Relaxed structures: amorphous Si50K25Na15P10 oxide

A learned potential made each cell by melting and quenching, and DFT then relaxed it at 0 K.

A cell of the glass, with its volume free (K10Na6O58P4Si20), relaxed in r2SCAN+rVV10:
98
Lattice="11.3662 0 0 0 11.3662 0 0 0 11.3662" pbc="T T T"
O 0.818 0.164 0.024
Si 4.199 7.049 0.032
O 10.391 9.437 0.049
O 5.248 11.168 0.085
O 6.302 2.097 0.161
K 6.994 9.214 0.247
Na 8.559 2.593 0.499
O 3.392 5.803 0.537
Na 9.163 6.064 0.5
K 1.286 7.707 0.488
O 10.105 0.7 1.044
O 4.324 8.264 1.134
Si 0.361 1.153 1.346
O 0.797 2.628 1.331
K 5.359 4.151 1.415
O 7.899 4.604 1.527
Na 2 4.352 1.909
O 8.608 7.587 2.076
Na 10.481 8.869 2.315
K 5.044 0.716 2.596
O 0.723 0.27 2.729
O 10.037 5.114 2.725
Si 4.534 8.177 2.764
P 8.523 4.595 2.879
O 6.015 7.462 2.94
O 1.298 8.605 3.041
Si 7.547 7.974 3.161
O 7.509 9.661 3.17
O 8.75 3.078 3.284
O 3.479 7.031 3.329
O 1.026 5.997 3.434
O 4.455 9.546 3.537
O 7.709 0.767 3.684
O 6.099 2.835 3.814
Si 1.928 7.36 3.772
Na 2.569 10.603 3.785
O 2.812 3.502 3.857
O 9.928 10.588 3.861
O 7.864 5.314 4.003
Si 10.964 5.516 4.015
Si 11.257 0.164 4.114
Si 7.539 2.334 4.134
Si 8.311 10.717 4.08
O 10.761 1.621 4.584
O 3.343 1.198 4.819
K 5.179 5.077 4.753
O 10.312 6.753 4.848
O 7.827 7.787 4.774
O 11.026 4.257 4.997
P 2.977 2.65 5.091
O 0.852 10.851 5.236
O 2.026 7.422 5.404
Si 11.312 2.787 5.576
O 7.957 2.35 5.723
Si 8.977 7.127 5.674
O 8.059 10.46 5.696
O 1.502 2.602 5.891
K 5.674 9.144 5.885
O 3.849 3.299 6.157
O 8.383 5.986 6.625
O 9.39 8.345 6.702
K 5.413 1.429 6.768
O 10.362 2.629 6.92
Si 2.139 7.978 6.888
Si 9.038 9.908 6.882
Si 0.66 10.644 6.873
O 10.382 10.771 6.972
Si 8.744 2.523 7.108
O 0.948 9.035 7.166
O 3.607 8.652 7.303
O 1.408 0.194 7.886
O 8.124 3.782 7.899
O 8.358 1.264 8.035
O 2.347 6.83 8.024
Si 8.561 5.314 8.079
O 8.3 10.073 8.333
K 2.868 4.115 8.413
O 10.094 5.519 8.541
O 4.739 5.964 8.547
Si 3.918 7.488 8.523
O 5.654 8.117 8.654
Na 0.257 1.782 8.982
Si 8.502 0.121 9.148
O 7.536 6.079 9.093
K 10.724 8.056 9.13
O 5.302 1.182 9.335
Si 6.053 6.667 9.285
O 0.539 3.952 9.376
O 9.994 0.185 9.796
K 3.161 10.83 9.791
P 10.772 4.776 9.898
O 3.506 7.854 10.098
O 7.442 0.218 10.345
O 9.608 4.01 10.478
P 5.942 0.904 10.674
O 11.141 6.003 10.726
O 5.765 6.695 10.901
Si 10.604 10.986 11.23

A cell of the glass, with its volume free (K10Na6O58P4Si20), relaxed in r2SCAN+rVV10:
98
Lattice="11.5661 0 0 0 11.5661 0 0 0 11.5661" pbc="T T T"
Si 7.453 3.379 0.105
O 6.96 9.62 0.114
K 10.752 0.569 0.341
O 11.398 8.224 0.284
O 11.468 3.897 0.742
Si 1.354 7.852 0.71
Si 9.993 7.639 0.887
Si 1.311 3.034 1.047
Si 10.013 4.41 1.135
O 9.946 6.038 1.123
O 2.503 4.194 1.238
O 1.168 6.388 1.341
O 7.372 2.62 1.526
O 2.132 8.785 1.772
O 4.868 8.562 1.91
Si 2.196 5.47 2.21
O 9.646 8.356 2.274
K 6.115 11.014 2.411
O 9.446 3.711 2.496
O 1.034 2.428 2.561
O 3.373 6.524 2.617
Si 3.501 8.193 2.569
O 10.889 10.799 2.613
K 6.898 6.852 2.813
P 7.994 3.115 2.926
Na 1.816 11.094 2.895
O 3.853 0.534 2.985
Si 9.993 9.667 3.206
O 7.172 4.26 3.386
O 1.509 4.867 3.54
O 8.187 1.882 3.713
O 8.504 10.035 3.806
Si 1.543 3.228 3.935
O 3.18 8.864 4.022
O 3.135 2.908 4.095
Si 3.836 1.395 4.316
O 10.803 8.994 4.522
K 10.481 1.226 4.664
Na 5.401 4.147 4.756
O 6.47 8.735 4.981
O 5.15 1.765 5.14
O 0.672 2.968 5.198
Si 7.775 9.688 5.246
O 2.7 0.595 5.348
O 6.617 6.073 5.457
O 10.455 6.699 5.574
Si 3.353 8.594 5.595
P 10.267 8.145 5.712
Na 7.235 1.519 5.798
O 4.384 7.406 5.84
Si 6.022 7.431 5.948
O 8.811 8.561 5.953
K 0.951 5.318 6.244
O 1.88 8.14 6.185
O 7.621 10.917 6.185
O 8.756 3.134 6.349
Na 8.627 5.388 6.313
O 3.76 9.95 6.395
Si 2.853 11.314 6.719
O 11.001 8.78 6.955
O 1.348 10.616 7.047
Na 4.51 2.436 7.184
Si 1.024 9.054 7.214
O 10.405 1.469 7.34
P 9.746 2.832 7.453
O 6.359 7.918 7.481
O 3.245 4.355 7.634
K 1.26 2.339 7.684
O 10.734 3.951 7.717
O 3.389 0.55 7.968
K 5.801 10.719 8.007
O 6.425 1.657 8.058
K 9.41 10.868 8.121
O 8.589 6.574 8.315
O 3.575 7.066 8.681
Si 7.342 7.418 8.687
O 1.24 8.494 8.722
O 8.849 2.742 8.819
Si 3.275 5.382 8.806
Si 7.224 2.656 8.946
O 6.598 4.203 8.902
O 1.711 5.8 9.398
Si 2.165 7.391 9.439
O 7.673 8.912 9.397
K 10.438 5.482 9.635
O 6.326 6.707 9.831
O 4.309 4.959 10.022
Si 5.93 5.143 10.035
K 3.877 1.733 10.481
O 7.051 2.281 10.568
O 9.22 10.376 10.723
P 8.166 9.332 10.851
O 2.334 7.895 10.967
Na 5.19 8.254 11.322
O 8.828 7.948 11.356
O 1.555 1.962 11.5
O 8.976 3.943 11.522
O 6.441 4.654 11.517

A cell of the glass, with its volume free (K10Na6O58P4Si20), relaxed in r2SCAN+rVV10:
98
Lattice="11.5632 0 0 0 11.5632 0 0 0 11.5632" pbc="T T T"
O 8.028 4.939 0.344
O 5.861 6.262 0.252
Na 3.744 5.341 0.383
P 7.415 6.212 0.804
O 11.347 9.404 0.776
O 6.401 11.404 0.848
O 7.221 2.24 0.912
K 10.933 0.352 1.115
O 4.776 3.391 1.16
O 11.09 4.754 1.246
K 2.408 2.39 1.342
O 2.412 11.273 1.417
K 2.157 8.284 1.535
Na 9.205 3.579 1.783
O 2.062 5.695 1.811
Si 5.994 2.775 1.942
O 7.568 6.642 2.214
K 9.876 7.961 2.217
Si 0.661 5.102 2.278
Si 6.005 11.424 2.445
O 4.649 10.6 2.684
O 5.681 1.403 2.781
Si 3.074 11.043 2.816
O 6.751 3.761 3.015
O 1.07 3.746 3.23
O 7.222 10.749 3.228
O 10.533 2.014 3.345
O -0.001 6.119 3.5
O 2.873 0.834 3.779
O 2.504 9.787 3.758
Si 11.539 2.914 4.141
K 3.17 5.303 4.28
Na 7.277 7.192 4.354
O 8.933 9.033 4.365
Si 6.197 4.19 4.496
Si 7.726 10 4.59
O 5.759 5.677 4.732
O 4.827 3.268 4.773
Si 11.263 5.69 5.028
O 10.912 4.11 5.124
Si 2.191 1.054 5.237
O 0.9 2.026 5.214
O 6.449 9.227 5.282
K 10.615 11.355 5.309
Si 2.618 9.84 5.396
O 7.33 3.64 5.589
O 8.077 11.263 5.61
O 5.747 0.999 5.664
O 10.061 6.579 5.668
O 1.702 11.155 5.758
O 1.037 6.023 5.911
O 4.109 10.152 5.869
Si 4.756 2.244 6.019
O 1.987 8.468 5.953
O 3.245 1.742 6.264
Si 6.952 0.369 6.555
Si 5.451 9.505 6.58
O 7.681 6.652 6.819
Na 5.058 6.204 6.881
Si 9.268 7.123 6.95
Si 1.485 7.248 6.88
Si 7.107 3.092 7.096
O 7.715 1.597 7.34
O 5.491 2.921 7.327
O 3.349 4.509 7.286
O 9.493 8.685 7.379
O 6.26 10.737 7.419
Na 1.448 2.986 7.54
O 5.104 8.282 7.463
O 0.204 7.69 7.742
O 2.646 6.77 7.88
O 11.528 10.374 7.859
O 7.635 4.198 8.161
Si 10.874 8.941 8.247
Si 7.804 5.808 8.263
O 0.96 1.045 8.424
O 9.397 6.22 8.377
P 2.84 5.242 8.514
O 2.427 10.494 8.555
P 1.11 11.173 8.759
O 1.484 4.759 8.967
Na 3.484 8.43 9.179
O 6.704 6.362 9.278
O 3.849 5.46 9.624
K 7.859 10.048 9.702
O 10.593 8.866 9.822
O 0.591 10.895 10.236
O 6.4 1.136 10.324
K 5.851 3.728 10.259
O 5.48 8.626 10.37
K 11.318 5.991 10.474
Si 6.298 7.326 10.571
O 1.564 8.373 10.559
K 4.126 10.984 10.722
Si 0.329 9.319 10.865
O 8.629 0.466 11.401
O 7.801 7.443 11.362
P 7.225 0.932 11.555

A cell of the glass, with its volume free (K10Na6O58P4Si20), relaxed in r2SCAN+rVV10:
98
Lattice="11.5311 0 0 0 11.5311 0 0 0 11.5311" pbc="T T T"
O 9.151 5.083 0.124
O 5.297 5.457 0.054
O 8.567 1.796 0.173
Na 7.075 4.134 0.232
O 9.281 10.373 0.341
K 11.236 3.177 0.515
O 3.9 0.621 0.635
O 1.837 4.827 0.721
Si 9.391 0.483 0.798
O 3.147 9.657 0.77
Si 7.137 1.342 0.937
O 1.543 0.246 1.543
O 6.229 2.461 1.518
P 9.324 5.651 1.536
O 9.645 7.129 1.516
Si 3.016 11.113 1.502
O 7.998 0.301 1.889
Na 0.547 6.281 1.888
O 10.506 0.829 1.987
K 4.053 3.901 1.961
O 7.812 5.488 2.142
O 10.273 4.83 2.397
K 8.103 9.129 2.426
Si 0.269 0.045 2.517
O 0.036 9.969 2.625
O 3.433 10.986 3.076
O 5.67 9.844 3.274
K 4.094 7.115 3.627
Si 7.302 5.767 3.683
O 0.565 7.641 3.745
O 1.742 5.496 3.814
O 0.55 0.661 4.003
O 5.814 5.133 4.03
Si 11.427 9.072 3.971
P 4.609 10.541 4.05
O 7.45 7.259 4.16
K 7.966 1.261 4.387
O 9.872 9.186 4.43
Na 11.276 4.082 4.455
O 5.164 0.394 4.6
O 7.996 4.626 4.707
P 1.2 6.506 4.796
O 5.592 2.866 4.978
O 0.757 9.845 5.145
O 4.068 9.756 5.206
Na 6.408 8.787 5.319
O 3.133 1.956 5.39
Si 6.513 4.189 5.388
Si 0.34 11.407 5.414
Si 4.712 1.66 5.531
O 0.033 6.038 5.623
O 2.276 7.199 5.606
Si 9.393 9.987 5.813
O 10.297 11.396 5.822
O 7.87 10.337 5.914
O 0.757 2.993 6.227
K 9.136 6.437 6.301
Si 1.9 1.97 6.482
O 1.328 0.408 6.557
O 7.399 3.133 6.553
O 5.935 5.191 6.605
Na 2.4 9.15 6.61
O 9.998 8.986 6.936
O 4.985 1.373 7.134
K 1.812 5.166 7.544
O 9.378 4.246 7.769
P 8.18 3.35 7.891
O 2.599 2.114 7.98
Si 5.748 4.853 8.18
Si 4.179 2.183 8.324
O 4.555 3.751 8.321
K 7.336 11.322 8.432
O 8.438 2.025 8.524
Si 10.108 8.617 8.507
K 11.107 2.335 8.715
O 7.109 4.18 8.803
O 0.174 8.234 8.761
O 9.131 7.476 8.95
O 5.371 6.182 9.009
O 9.867 10.078 9.264
Na 10.064 5.501 9.602
O 4.528 1.512 9.738
O 0.628 4.665 9.825
O 2.429 8.935 9.824
O 3.027 5.852 10.032
Si 0.935 8.374 10.195
O 4.541 10.461 10.22
Si 4.542 6.25 10.466
Si 10.448 10.493 10.726
Si 1.607 5.445 10.816
Si 3.688 9.201 10.809
Si 4.845 0.405 10.864
O 4.603 7.885 10.856
O 10.66 0.544 10.985
K 7.586 7.332 10.993
O 0.195 9.551 11.035
O 0.973 7.027 11.059
O 6.389 0.427 11.276

A cell of the glass, with its volume free (K10Na6O58P4Si20), relaxed in r2SCAN+rVV10:
98
Lattice="11.6916 0 0 0 11.6916 0 0 0 11.6916" pbc="T T T"
O 10.678 6.067 0.184
Si 10.841 7.675 0.247
Na 4.343 2.463 0.358
O 4.68 9.126 0.447
O 6.169 4.09 0.506
O 5.473 6.671 1.061
K 2.541 10.46 1.207
O 1.526 5.776 1.302
O 8.27 9.948 1.38
K 0.88 2.982 1.529
Si 5.483 5.101 1.496
O 10.478 8.407 1.616
O 3.884 4.703 1.702
K 8.487 3.071 1.815
O 3.203 1.545 2.027
Si 9.598 9.715 2.188
Na 6.194 9.288 2.273
Si 2.669 5.492 2.41
O 10.622 10.966 2.358
O 10.58 1.954 2.657
O 6.156 5.132 2.987
O 3.092 6.951 2.973
O 1.066 0.475 3.109
Si 11.13 0.596 3.196
Si 2.579 1.052 3.38
O 2.041 4.602 3.606
K 10.867 6.596 3.732
O 9.435 9.163 3.729
O 3.361 11.474 4.05
O 7.758 2.805 4.306
Si 3.562 7.438 4.444
O 3.978 8.989 4.361
Si 5.535 5.1 4.472
O 6.832 9.119 4.455
O 2.447 2.188 4.573
O 4.423 3.947 4.598
O 9.23 4.904 4.727
O 10.814 0.424 4.846
Si 2.801 3.76 4.849
O 4.849 6.531 4.878
Si 8.302 9.378 4.86
P 8.137 3.972 5.113
Si 3.353 10.326 5.185
O 6.816 4.868 5.461
O 2.387 7.267 5.544
O 1.818 9.825 5.526
O 8.525 10.905 5.526
O 11.614 8.004 5.953
Si 9.952 11.492 6.017
O 8.913 8.36 6.052
Na 5.518 8.701 6.097
O 2.373 4.163 6.296
Si 1.5 8.432 6.342
O 4.226 10.623 6.467
K 0.137 2.883 6.591
O 8.498 3.539 6.644
Si 10.359 8.662 6.73
O 10.662 10.268 6.823
Na 7.61 6.256 7.071
O 9.763 0.981 7.195
K 3.801 1.817 7.188
K 6.563 11.32 7.316
O 6.451 2.186 7.377
O 5.77 7.343 7.71
P 7.463 3.168 7.809
O 1.76 8.451 7.889
K 3.141 5.997 8.062
O 10.25 8.138 8.235
O 1.569 1.121 8.483
O 7.075 4.418 8.496
P 9.336 1.088 8.703
O 8.525 2.423 8.811
Si 6.338 7.991 9.039
O 11.58 3.933 9.061
K 3.707 9.908 9.064
O 6.4 9.559 9.196
O 8.649 11.577 9.193
O 7.895 7.313 9.262
K 0.212 10.174 9.325
Si 9.483 7.395 9.436
O 10.599 1.4 9.541
O 10.027 5.877 9.489
P 2.173 1.104 9.882
O 3.523 1.771 9.998
Si 11.494 2.694 10.077
O 5.526 7.266 10.29
Si 11.14 5.097 10.43
O 1.034 5.671 10.427
Na 6.87 5.313 10.46
O 2.096 11.432 10.543
O 9.927 8.301 10.729
O 1.122 2.049 10.753
Na 7.716 10.235 10.902
O 10.784 3.635 11.249
O 3.206 6.988 11.32
Si 1.673 6.616 11.58
Si 4.715 7.636 11.66
O 0.758 7.98 11.672

A cell of the glass, with its volume free (K10Na6O58P4Si20), relaxed in r2SCAN+rVV10:
98
Lattice="11.3499 0 0 0 11.3499 0 0 0 11.3499" pbc="T T T"
O 6.488 0.072 0.019
O 1.93 6.429 0.081
P 7.978 3.567 0.265
O 7.337 4.924 0.32
K 0.447 4.02 0.496
Si 3.358 7.126 0.466
O 3.06 8.7 0.696
O 3.102 2.911 0.77
O 11.116 7.902 0.75
Na 7.301 7.073 1.072
O 5.558 9.365 1.248
K 0.777 10.734 1.452
O 7.765 2.874 1.713
Si 4.005 9.649 1.693
O 3.403 11.084 1.745
O 4.043 6.512 1.797
Si 2.697 2.811 2.27
Si 10.649 7.906 2.314
K 8.231 11.141 2.257
O 1.243 2.027 2.387
O 9.308 6.89 2.447
O 10.407 9.342 2.85
O 10.462 0.912 2.898
O 2.458 4.324 2.946
O 0.482 7.012 3.09
O 3.898 8.811 3.147
Si 7.364 3.44 3.158
Si 4.412 7.27 3.188
O 6.047 7.258 3.318
O 3.711 2.089 3.361
O 5.779 3.737 3.376
P 0.043 1.931 3.455
O 8.121 4.787 3.571
O 10.9 3.296 3.776
Si 8.903 6.156 3.831
O 7.359 9.371 3.912
O 7.739 2.206 4.163
Si 4.698 2.943 4.299
Si 2.807 5.028 4.349
O 3.682 6.408 4.332
P 6.789 8.136 4.482
Si 0.294 6.536 4.628
O 0.828 1.292 4.707
O 10.193 5.792 4.735
K 3.145 11.036 4.654
O 7.986 7.101 4.792
O 1.468 5.521 5.119
O 3.797 3.999 5.162
K 9.656 10.447 5.22
O 5.509 1.961 5.307
P 7.118 1.892 5.605
O 0.176 7.845 5.552
O 5.895 8.168 5.667
Na 9.734 3.792 5.763
O 7.43 0.503 5.955
Si 0.368 1.609 6.293
O 10.167 1.726 6.418
O 7.389 3.075 6.489
O 1.23 2.946 6.723
K 6.985 5.684 6.873
O 3.608 0.465 7.095
O 0.959 0.356 7.174
Si 0.05 7.957 7.187
Na 2.912 6.305 7.302
K 5.904 10.405 7.447
O 1.373 8.903 7.46
Na 4.64 2.42 7.593
O 0.556 6.464 7.735
O 10.029 8.458 7.763
Si 2.356 0.515 8.042
O 9.541 5.204 8.084
Si 1.832 3.373 8.201
O 3.147 4.249 8.16
K 9.118 2.623 8.614
O 6.096 7.224 8.622
Si 10.983 5.448 8.666
O 3.509 8.218 8.68
O 2.124 1.903 8.931
Si 2.141 9.089 8.861
O 0.554 4.108 8.967
O 7.681 0.541 9.09
Na 8.409 7.344 9.179
O 2.344 10.66 9.197
Si 4.964 7.913 9.448
K 9.657 10.392 9.407
O 5.148 1.52 9.548
O 1.135 8.493 9.998
O 5.349 9.403 10.015
Si 6.594 1.135 10.068
O 10.97 6.236 10.14
K 4.756 4.117 10.497
O 7.118 2.628 10.716
O 4.469 6.903 10.667
Si 0.609 7.258 10.899
Na 3.619 0.964 11.08
O 7.759 8.969 11.121
O 9.415 3.451 11.248
Si 6.403 9.788 11.23
